Relaxed structures: Rh(111) on Li3PO4(110) (lithiophosphate structure)

The metal film is strained to fit the substrate, and the learned potential PET-MAD placed it. DFT then relaxed the substrate's upper half and the film's two nearest planes, with the rest of the film rigid.

The substrate's slab alone (18 Li, 24 O and 6 P atoms), relaxed in r2SCAN+rVV10:
48
Lattice="0 4.8141 0 -7.978 0 0 0 0 30.4479" pbc="T T F"
O -0.697 0.496 5.542
Li -0.429 2.362 5.5
Li -6.888 4.763 5.764
O -6.638 2.904 5.896
O -3.081 0.528 6.429
Li -3.347 2.373 6.387
O -1.699 3.248 6.589
P -1.663 4.804 6.629
O -6.134 0.833 7.226
P -6.155 2.376 7.259
Li -4.468 0.008 7.633
O -4.726 2.889 7.559
O -1.143 0.432 8.03
Li -1.027 2.416 8.252
O -7.118 2.849 8.376
Li -7.283 0.006 8.583
Li -3.927 2.405 9.32
O -4.097 0.448 9.508
Li -2.206 4.809 9.596
O -2.061 2.87 9.834
Li -6.733 2.399 10.225
O -6.485 0.468 10.342
O -5.071 3.226 10.638
P -5.052 4.768 10.617
O -1.557 0.819 11.192
P -1.575 2.361 11.214
O -0.142 2.875 11.488
Li -7.872 4.806 11.605
O -4.568 0.462 11.998
Li -4.419 2.401 12.234
O -2.529 2.853 12.323
Li -2.699 4.811 12.51
Li -7.323 2.411 13.247
O -7.49 0.441 13.456
Li -5.601 0.005 13.577
O -5.484 2.837 13.796
Li -2.158 2.412 14.197
O -1.903 0.478 14.277
O -0.493 3.237 14.605
P -0.472 4.781 14.575
O -4.93 0.84 15.237
P -4.966 2.396 15.197
O -3.548 2.934 15.399
Li -3.281 4.778 15.45
O -7.965 0.491 15.937
Li -7.719 2.353 16.072
O -5.932 2.901 16.282
Li -6.194 4.766 16.332

The strained film alone (24 Rh atoms), relaxed in r2SCAN+rVV10:
24
Lattice="0 4.8141 0 -7.978 0 0 0 0 30.4479" pbc="T T F"
Rh -6.142 2.325 18.6
Rh -3.483 2.325 18.6
Rh -0.823 2.325 18.6
Rh -7.472 4.732 18.6
Rh -4.812 4.732 18.6
Rh -2.153 4.732 18.6
Rh -7.471 1.489 20.735
Rh -4.812 1.489 20.735
Rh -2.152 1.489 20.735
Rh -6.141 3.896 20.735
Rh -3.482 3.896 20.735
Rh -0.823 3.896 20.735
Rh -6.141 0.659 22.857
Rh -3.482 0.659 22.857
Rh -0.823 0.659 22.857
Rh -7.471 3.066 22.857
Rh -4.812 3.066 22.857
Rh -2.152 3.066 22.857
Rh -6.141 2.264 25.044
Rh -3.482 2.264 25.044
Rh -0.823 2.264 25.044
Rh -7.471 4.671 25.044
Rh -4.812 4.671 25.044
Rh -2.152 4.671 25.044
